Relaxed crystal structures

Rb2(OH)Cl (P21/m), relaxed in r2SCAN+rVV10:
{"group": "P2_1/m", "cell": {"a": 6.524, "b": 4.413, "c": 8.521, "beta": 107.91}, "sites": [["Rb", "2e", 0.2138, 0.25, 0.3926], ["Rb", "2e", 0.2273, 0.25, 0.9595], ["O", "2e", 0.7978, 0.25, 0.8264], ["H", "2e", 0.6426, 0.25, 0.7838], ["Cl", "2e", 0.6821, 0.25, 0.3037]]}

RbMgH3 (P63/mmc), relaxed in r2SCAN+rVV10:
{"group": "P6_3/mmc", "cell": {"a": 5.855, "c": 14.208}, "sites": [["Rb", "2b", 0, 0, 0.25], ["Rb", "4f", "1/3", "2/3", 0.0957], ["Mg", "2a", 0, 0, 0], ["Mg", "4f", "1/3", "2/3", 0.8461], ["H", "6h", 0.523, 0.046, 0.25], ["H", "12k", 0.834, 0.668, 0.0798]]}

Rb3MgH5 (I4/mcm), relaxed in r2SCAN+rVV10:
{"group": "I4/mcm", "cell": {"a": 7.798, "c": 12.212}, "sites": [["Rb", "4a", 0, 0, 0.25], ["Rb", "8h", 0.678, 0.178, 0], ["Mg", "4b", 0, 0.5, 0.25], ["H", "4c", 0, 0, 0], ["H", "16l", 0.1323, 0.6323, 0.158]]}

RbGeH3 (Pnma), relaxed in r2SCAN+rVV10:
{"group": "Pnma", "cell": {"a": 9.086, "b": 5.631, "c": 7.009}, "sites": [["Rb", "4c", 0.1972, 0.25, 0.1609], ["Ge", "4c", 0.0278, 0.25, 0.6595], ["H", "4c", 0.1936, 0.25, 0.5819], ["H", "8d", 0.0653, 0.0458, 0.8122]]}

RbGeH3 (P21/m), relaxed in r2SCAN+rVV10:
{"group": "P2_1/m", "cell": {"a": 4.905, "b": 5.512, "c": 7.098, "beta": 109.09}, "sites": [["Rb", "2e", 0.3865, 0.25, 0.7487], ["Ge", "2e", 0.066, 0.25, 0.1807], ["H", "2e", 0.3822, 0.25, 0.1636], ["H", "4f", 0.1519, 0.0404, 0.3469]]}
